Relaxed crystal structures

Ho2O3 (Ia-3), relaxed in r2SCAN+rVV10:
{"group": "Ia-3", "cell": {"a": 10.495}, "sites": [["Ho", "8a", 0, 0, 0], ["Ho", "24d", 0.2826, 0, 0.25], ["O", "48e", 0.0983, 0.1413, 0.6296]]}

Ho2Be2GeO7 (P-421m), relaxed in r2SCAN+rVV10:
{"group": "P-42_1m", "cell": {"a": 7.336, "c": 4.748}, "sites": [["Ho", "4e", 0.158, 0.658, 0.4945], ["Be", "4e", 0.3643, 0.8643, 0.0491], ["Ge", "2a", 0, 0, 0], ["O", "2c", 0, 0.5, 0.8131], ["O", "4e", 0.3575, 0.8575, 0.7175], ["O", "8f", 0.0814, 0.171, 0.7803]]}

Ho3ONSe2 (C2/m), relaxed in r2SCAN+rVV10:
{"group": "C2/m", "cell": {"a": 15.32, "b": 3.853, "c": 9.586, "beta": 97.94}, "sites": [["Ho", "4i", 0.0472, 0, 0.2583], ["Ho", "4i", 0.1951, 0, 0.6749], ["Ho", "4i", 0.3928, 0, 0.0559], ["O", "4i", 0.4625, 0, 0.8622], ["N", "4i", 0.0956, 0, 0.811], ["Se", "4i", 0.2137, 0, 0.1492], ["Se", "4i", 0.3706, 0, 0.5289]]}
